Relaxed crystal structures

Hf4TaC5 (R-3m), relaxed in r2SCAN:
{"group": "R-3m", "cell": {"a": 3.252, "c": 39.891}, "sites": [["Hf", "6c", 0, 0, 0.2002], ["Hf", "6c", 0, 0, 0.3993], ["Ta", "3a", 0, 0, 0], ["C", "3b", 0, 0, 0.5], ["C", "6c", 0, 0, 0.099], ["C", "6c", 0, 0, 0.302]]}

Hf3MoC4 (R-3m), relaxed in r2SCAN:
{"group": "R-3m", "cell": {"a": 3.229, "c": 31.555}, "sites": [["Hf", "3a", 0, 0, 0], ["Hf", "6c", 0, 0, 0.2477], ["Mo", "3b", 0, 0, 0.5], ["C", "6c", 0, 0, 0.1281], ["C", "6c", 0, 0, 0.3762]]}
